Relaxed structures from a DFT study of the reaction Zn* + TaCl5(g) → [1 Ta in Zn's place, with 3 Cl adsorbed]* + ZnCl2(g) at a top Zn atom (originally bonded to 3 O) on bare wurtzite ZnO(10-10)

They can include metastable forms and reference structures, such as a clean host or a free molecule. Learned potentials proposed many of the starting structures, and made any amorphous part.

A slab (Cl3O64TaZn63), relaxed in r2SCAN+rVV10 with the first 64 atoms held:
131
Lattice="12.232 0 0 -5.4269 10.9622 0 0 0 30" pbc="T T F"
O 2.527 0.332 6
O 8.643 0.332 6
O 4.228 3.072 6
O 10.344 3.072 6
O -0.187 5.813 6
O 5.929 5.813 6
O 1.514 8.554 6
O 7.63 8.554 6
Zn 0.992 1.289 6.344
Zn 7.108 1.289 6.344
Zn 2.693 4.03 6.344
Zn 8.809 4.03 6.344
Zn -1.722 6.77 6.344
Zn 4.394 6.77 6.344
Zn -0.02 9.511 6.344
Zn 6.096 9.511 6.344
Zn 3.892 1.382 6.815
Zn 10.008 1.382 6.815
Zn -0.522 4.123 6.815
Zn 5.593 4.123 6.815
Zn 1.179 6.863 6.815
Zn 7.295 6.863 6.815
Zn -3.236 9.604 6.815
Zn 2.88 9.604 6.815
O 5.562 0.35 6.964
O 11.678 0.35 6.964
O 1.147 3.091 6.964
O 7.263 3.091 6.964
O 2.848 5.832 6.964
O 8.964 5.832 6.964
O -1.566 8.572 6.964
O 4.55 8.572 6.964
O 3.349 1.715 8.765
O 9.465 1.715 8.765
O -1.066 4.455 8.765
O 5.05 4.455 8.765
O 0.635 7.196 8.765
O 6.751 7.196 8.765
O -3.779 9.936 8.765
O 2.336 9.936 8.765
Zn 6.102 0.01 8.878
Zn 12.218 0.01 8.878
Zn 1.687 2.75 8.878
Zn 7.803 2.75 8.878
Zn 3.389 5.491 8.878
Zn 9.505 5.491 8.878
Zn -1.026 8.231 8.878
Zn 5.09 8.231 8.878
Zn 3.021 0.02 9.675
Zn 9.136 0.02 9.675
Zn 4.722 2.76 9.675
Zn 10.838 2.76 9.675
Zn 0.307 5.501 9.675
Zn 6.423 5.501 9.675
Zn 2.008 8.242 9.675
Zn 8.124 8.242 9.675
O 0.285 1.722 9.758
O 6.401 1.722 9.758
O 1.986 4.463 9.758
O 8.102 4.463 9.758
O -2.428 7.203 9.758
O 3.688 7.203 9.758
O -0.727 9.944 9.758
O 5.389 9.944 9.758
O 8.578 0.348 11.538
O 7.607 8.556 11.546
O 2.496 0.359 11.562
Zn 0.82 1.41 11.638
Zn 6.92 1.408 11.63
O 4.189 3.086 11.603
O 10.34 3.09 11.551
Zn 2.503 4.135 11.65
Zn 8.666 4.108 11.609
O -0.184 5.768 11.597
O 5.876 5.856 11.557
Zn -1.844 6.823 11.605
Zn 4.195 6.894 11.644
O 1.524 8.563 11.608
Zn -0.158 9.595 11.609
Zn 5.936 9.587 11.621
Zn 10.003 1.36 12.421
Zn 7.347 6.816 12.392
Zn -3.185 9.574 12.374
O 5.532 0.348 12.502
O 11.674 0.325 12.511
Zn 3.851 1.381 12.523
O 7.201 3.142 12.458
Zn 5.544 4.187 12.506
O 9.003 5.804 12.514
Zn 1.181 6.844 12.486
O -1.54 8.534 12.487
Zn 2.878 9.672 12.54
O 1.159 3.077 12.588
Zn -0.547 4.071 12.574
O 2.862 5.822 12.586
O 4.53 8.603 12.552
O 9.425 1.768 14.201
Zn 7.834 2.935 14.313
O 6.799 7.198 14.257
O -3.726 9.897 14.252
Zn 12.122 0.172 14.416
O 0.527 7.171 14.399
Zn -1.143 8.244 14.423
Zn 4.925 8.258 14.445
Zn 0.564 10.897 14.379
O 3.415 1.65 14.498
Zn 1.716 2.73 14.539
O -1.143 4.452 14.48
O 5.129 4.46 14.488
Zn 3.414 5.473 14.536
Zn 9.449 5.549 14.457
O 2.378 9.988 14.474
Zn 5.013 2.608 15.003
Zn 0.464 5.331 15.002
Zn 2.043 8.174 15.019
O -2.833 7.442 15.053
O 6.613 1.613 15.186
O 0.249 1.78 15.257
Zn 10.787 2.633 15.329
O 2.035 4.438 15.33
O 8.118 4.504 15.291
O 3.621 7.223 15.289
O 6.129 9.505 15.263
O -0.718 9.873 15.283
Zn 6.539 5.5 15.394
Ta 7.796 8.464 15.353
Zn -2.311 10.879 15.381
Zn 8.474 0.576 15.455
Cl 9.635 1.458 17.157
Cl 6.876 7.006 17.202
Cl -3.504 9.913 17.196

A slab (Cl3O64TaZn63), relaxed in r2SCAN+rVV10 with the first 64 atoms held:
131
Lattice="12.232 0 0 -5.4269 10.9622 0 0 0 30" pbc="T T F"
O 2.527 0.332 6
O 8.643 0.332 6
O 4.228 3.072 6
O 10.344 3.072 6
O -0.187 5.813 6
O 5.929 5.813 6
O 1.514 8.554 6
O 7.63 8.554 6
Zn 0.992 1.289 6.344
Zn 7.108 1.289 6.344
Zn 2.693 4.03 6.344
Zn 8.809 4.03 6.344
Zn -1.722 6.77 6.344
Zn 4.394 6.77 6.344
Zn -0.02 9.511 6.344
Zn 6.096 9.511 6.344
Zn 3.892 1.382 6.815
Zn 10.008 1.382 6.815
Zn -0.522 4.123 6.815
Zn 5.593 4.123 6.815
Zn 1.179 6.863 6.815
Zn 7.295 6.863 6.815
Zn -3.236 9.604 6.815
Zn 2.88 9.604 6.815
O 5.562 0.35 6.964
O 11.678 0.35 6.964
O 1.147 3.091 6.964
O 7.263 3.091 6.964
O 2.848 5.832 6.964
O 8.964 5.832 6.964
O -1.566 8.572 6.964
O 4.55 8.572 6.964
O 3.349 1.715 8.765
O 9.465 1.715 8.765
O -1.066 4.455 8.765
O 5.05 4.455 8.765
O 0.635 7.196 8.765
O 6.751 7.196 8.765
O -3.779 9.936 8.765
O 2.336 9.936 8.765
Zn 6.102 0.01 8.878
Zn 12.218 0.01 8.878
Zn 1.687 2.75 8.878
Zn 7.803 2.75 8.878
Zn 3.389 5.491 8.878
Zn 9.505 5.491 8.878
Zn -1.026 8.231 8.878
Zn 5.09 8.231 8.878
Zn 3.021 0.02 9.675
Zn 9.136 0.02 9.675
Zn 4.722 2.76 9.675
Zn 10.838 2.76 9.675
Zn 0.307 5.501 9.675
Zn 6.423 5.501 9.675
Zn 2.008 8.242 9.675
Zn 8.124 8.242 9.675
O 0.285 1.722 9.758
O 6.401 1.722 9.758
O 1.986 4.463 9.758
O 8.102 4.463 9.758
O -2.428 7.203 9.758
O 3.688 7.203 9.758
O -0.727 9.944 9.758
O 5.389 9.944 9.758
O 7.574 8.542 11.512
O 2.477 0.332 11.566
O 8.598 0.366 11.561
Zn 0.829 1.408 11.632
Zn 6.916 1.421 11.635
O 4.209 3.064 11.598
O 10.326 3.121 11.559
Zn 2.537 4.108 11.648
Zn 8.644 4.162 11.619
O -0.194 5.822 11.569
O 5.9 5.814 11.602
Zn -1.87 6.858 11.618
Zn 4.227 6.853 11.631
O 1.497 8.541 11.564
Zn -0.177 9.587 11.605
Zn 5.943 9.614 11.625
Zn -3.233 9.562 12.4
Zn 2.871 9.624 12.449
O 5.539 0.338 12.463
O 11.635 0.37 12.522
Zn 9.974 1.414 12.451
O 7.247 3.131 12.496
Zn -0.483 4.106 12.46
O 8.962 5.859 12.535
Zn 1.222 6.83 12.462
Zn 7.282 6.887 12.505
O -1.565 8.561 12.527
O 4.545 8.586 12.54
Zn 3.846 1.357 12.553
O 1.173 3.068 12.599
Zn 5.549 4.128 12.571
O 2.889 5.796 12.594
O -4.181 9.621 14.121
O 9.471 1.88 14.32
O 2.226 9.887 14.308
Zn 0.05 0.152 14.362
Zn 7.767 3.002 14.395
O -1.075 4.533 14.366
Zn 9.466 5.512 14.42
O 0.587 7.181 14.36
O 6.764 7.297 14.388
Zn 5.006 8.145 14.39
Zn -1.001 8.334 14.42
Zn 0.461 10.936 14.357
O 3.474 1.55 14.458
Zn 1.875 2.659 14.564
O 5.177 4.341 14.563
Zn 3.477 5.376 14.551
Zn -1.182 2.712 14.975
Zn 0.545 5.362 14.954
Zn 2.154 8.114 14.983
Zn 8.482 0.447 15.094
O 6.731 1.547 15.181
O -2.579 7.364 15.166
O 0.348 1.737 15.294
O 2.047 4.398 15.324
O 8.118 4.58 15.342
O 3.692 7.136 15.289
Zn 4.981 2.526 15.39
Zn 6.512 5.566 15.361
O -0.715 9.908 15.374
Ta -4.043 8.408 15.583
Cl 5.131 10.108 15.769
Zn 3.335 0.093 16.024
O -3.427 9.745 16.636
Cl 6.919 7.139 17.262
Cl 4.088 1.815 17.395

A slab (Cl3O64TaZn63), relaxed in r2SCAN+rVV10 with the first 64 atoms held:
131
Lattice="12.232 0 0 -5.4269 10.9622 0 0 0 30" pbc="T T F"
O 2.527 0.332 6
O 8.643 0.332 6
O 4.228 3.072 6
O 10.344 3.072 6
O -0.187 5.813 6
O 5.929 5.813 6
O 1.514 8.554 6
O 7.63 8.554 6
Zn 0.992 1.289 6.344
Zn 7.108 1.289 6.344
Zn 2.693 4.03 6.344
Zn 8.809 4.03 6.344
Zn -1.722 6.77 6.344
Zn 4.394 6.77 6.344
Zn -0.02 9.511 6.344
Zn 6.096 9.511 6.344
Zn 3.892 1.382 6.815
Zn 10.008 1.382 6.815
Zn -0.522 4.123 6.815
Zn 5.593 4.123 6.815
Zn 1.179 6.863 6.815
Zn 7.295 6.863 6.815
Zn -3.236 9.604 6.815
Zn 2.88 9.604 6.815
O 5.562 0.35 6.964
O 11.678 0.35 6.964
O 1.147 3.091 6.964
O 7.263 3.091 6.964
O 2.848 5.832 6.964
O 8.964 5.832 6.964
O -1.566 8.572 6.964
O 4.55 8.572 6.964
O 3.349 1.715 8.765
O 9.465 1.715 8.765
O -1.066 4.455 8.765
O 5.05 4.455 8.765
O 0.635 7.196 8.765
O 6.751 7.196 8.765
O -3.779 9.936 8.765
O 2.336 9.936 8.765
Zn 6.102 0.01 8.878
Zn 12.218 0.01 8.878
Zn 1.687 2.75 8.878
Zn 7.803 2.75 8.878
Zn 3.389 5.491 8.878
Zn 9.505 5.491 8.878
Zn -1.026 8.231 8.878
Zn 5.09 8.231 8.878
Zn 3.021 0.02 9.675
Zn 9.136 0.02 9.675
Zn 4.722 2.76 9.675
Zn 10.838 2.76 9.675
Zn 0.307 5.501 9.675
Zn 6.423 5.501 9.675
Zn 2.008 8.242 9.675
Zn 8.124 8.242 9.675
O 0.285 1.722 9.758
O 6.401 1.722 9.758
O 1.986 4.463 9.758
O 8.102 4.463 9.758
O -2.428 7.203 9.758
O 3.688 7.203 9.758
O -0.727 9.944 9.758
O 5.389 9.944 9.758
O 8.589 0.362 11.544
O 7.604 8.566 11.545
O 2.48 0.36 11.56
Zn 0.802 1.402 11.642
Zn 6.914 1.403 11.631
O 4.2 3.086 11.607
O 10.335 3.064 11.58
Zn 2.516 4.132 11.648
Zn 8.664 4.106 11.609
O -0.176 5.802 11.578
O 5.88 5.837 11.56
Zn -1.847 6.841 11.605
Zn 4.203 6.88 11.642
O 1.514 8.559 11.579
Zn -0.159 9.597 11.609
Zn 5.936 9.603 11.629
Zn 7.336 6.827 12.388
Zn -3.187 9.578 12.388
O 11.654 0.339 12.545
O 5.515 0.356 12.487
Zn 3.838 1.379 12.52
Zn 9.965 1.353 12.497
O 7.231 3.121 12.487
Zn -0.517 4.103 12.492
Zn 5.569 4.168 12.519
O 8.995 5.811 12.491
Zn 1.197 6.861 12.493
O -1.54 8.543 12.49
O 4.543 8.588 12.544
Zn 2.883 9.649 12.496
O 1.161 3.074 12.586
O 2.864 5.816 12.586
O 6.811 7.169 14.263
O -3.727 9.897 14.263
Zn 12.132 0.153 14.448
O 9.437 1.717 14.359
Zn 7.823 2.893 14.362
O -1.106 4.536 14.393
Zn 9.439 5.571 14.426
O 0.547 7.198 14.394
Zn 4.92 8.246 14.449
Zn -1.129 8.252 14.426
O 2.324 9.963 14.356
Zn 0.554 10.889 14.362
O 3.406 1.638 14.498
Zn 1.734 2.722 14.537
O 5.146 4.441 14.498
Zn 3.433 5.46 14.536
Zn 5.005 2.587 15.015
Zn -1.328 2.723 15.043
Zn 0.513 5.375 14.986
O -2.82 7.445 15.039
Zn 2.071 8.203 15.045
O 6.601 1.596 15.191
O 6.141 9.476 15.246
O 0.256 1.777 15.285
O 2.043 4.426 15.326
O 8.16 4.486 15.288
O 3.624 7.204 15.285
O -0.724 9.879 15.287
Zn 6.566 5.474 15.401
Ta 7.799 8.445 15.361
Zn -2.317 10.869 15.401
Zn 8.443 0.452 15.526
Cl 6.901 6.982 17.203
Cl -3.519 9.901 17.203
Cl 3.733 10.958 17.476

A slab (Cl3O64TaZn63), relaxed in r2SCAN+rVV10 with the first 64 atoms held:
131
Lattice="12.232 0 0 -5.4269 10.9622 0 0 0 30" pbc="T T F"
O 2.527 0.332 6
O 8.643 0.332 6
O 4.228 3.072 6
O 10.344 3.072 6
O -0.187 5.813 6
O 5.929 5.813 6
O 1.514 8.554 6
O 7.63 8.554 6
Zn 0.992 1.289 6.344
Zn 7.108 1.289 6.344
Zn 2.693 4.03 6.344
Zn 8.809 4.03 6.344
Zn -1.722 6.77 6.344
Zn 4.394 6.77 6.344
Zn -0.02 9.511 6.344
Zn 6.096 9.511 6.344
Zn 3.892 1.382 6.815
Zn 10.008 1.382 6.815
Zn -0.522 4.123 6.815
Zn 5.593 4.123 6.815
Zn 1.179 6.863 6.815
Zn 7.295 6.863 6.815
Zn -3.236 9.604 6.815
Zn 2.88 9.604 6.815
O 5.562 0.35 6.964
O 11.678 0.35 6.964
O 1.147 3.091 6.964
O 7.263 3.091 6.964
O 2.848 5.832 6.964
O 8.964 5.832 6.964
O -1.566 8.572 6.964
O 4.55 8.572 6.964
O 3.349 1.715 8.765
O 9.465 1.715 8.765
O -1.066 4.455 8.765
O 5.05 4.455 8.765
O 0.635 7.196 8.765
O 6.751 7.196 8.765
O -3.779 9.936 8.765
O 2.336 9.936 8.765
Zn 6.102 0.01 8.878
Zn 12.218 0.01 8.878
Zn 1.687 2.75 8.878
Zn 7.803 2.75 8.878
Zn 3.389 5.491 8.878
Zn 9.505 5.491 8.878
Zn -1.026 8.231 8.878
Zn 5.09 8.231 8.878
Zn 3.021 0.02 9.675
Zn 9.136 0.02 9.675
Zn 4.722 2.76 9.675
Zn 10.838 2.76 9.675
Zn 0.307 5.501 9.675
Zn 6.423 5.501 9.675
Zn 2.008 8.242 9.675
Zn 8.124 8.242 9.675
O 0.285 1.722 9.758
O 6.401 1.722 9.758
O 1.986 4.463 9.758
O 8.102 4.463 9.758
O -2.428 7.203 9.758
O 3.688 7.203 9.758
O -0.727 9.944 9.758
O 5.389 9.944 9.758
O 8.596 0.376 11.539
O 7.596 8.554 11.517
O 2.46 0.34 11.569
Zn 0.796 1.402 11.631
Zn 6.914 1.4 11.631
O 4.198 3.076 11.612
O 10.326 3.066 11.607
Zn 2.523 4.136 11.643
Zn 8.656 4.132 11.617
O -0.151 5.82 11.6
O 5.913 5.832 11.582
Zn -1.836 6.837 11.603
Zn 4.222 6.855 11.626
O 1.496 8.544 11.552
Zn -0.16 9.595 11.609
Zn 5.955 9.612 11.613
Zn -3.187 9.54 12.376
Zn 2.897 9.614 12.432
O 5.488 0.372 12.454
O 11.619 0.36 12.53
Zn 3.809 1.371 12.531
O 7.252 3.111 12.506
Zn -0.498 4.11 12.48
Zn 5.576 4.153 12.518
O 8.989 5.839 12.515
Zn 7.318 6.878 12.476
O -1.531 8.531 12.517
O 4.57 8.579 12.507
Zn 9.921 1.365 12.552
O 1.17 3.068 12.579
O 2.876 5.811 12.578
Zn 1.231 6.892 12.557
O -3.966 9.733 14.161
O 2.271 9.957 14.203
Zn 0.041 0.134 14.345
O 6.799 7.32 14.337
Zn 0.527 10.887 14.32
Zn 7.8 2.901 14.4
O -1.068 4.511 14.405
Zn 9.472 5.515 14.412
Zn 4.984 8.125 14.357
Zn -0.993 8.274 14.425
O 3.372 1.601 14.527
O 9.414 1.683 14.485
Zn 1.748 2.751 14.526
O 5.132 4.435 14.489
Zn 3.412 5.474 14.538
O 0.66 7.25 14.469
Zn 4.972 2.58 15.014
Zn -1.276 2.684 15.014
Zn 0.529 5.427 15.004
O 6.579 1.598 15.196
O -2.622 7.365 15.171
O -0.792 9.944 15.245
O 0.304 1.744 15.268
O 2.037 4.431 15.344
O 8.12 4.529 15.271
Zn 6.541 5.561 15.309
O 3.644 7.201 15.263
Zn 2.144 8.353 15.343
Zn 8.348 0.358 15.467
Zn -2.394 10.873 15.514
Ta -4.097 8.407 15.593
Cl 5.588 9.847 15.848
O -3.457 9.712 16.684
Cl 2.339 9.92 17.169
Cl 6.995 6.966 17.252
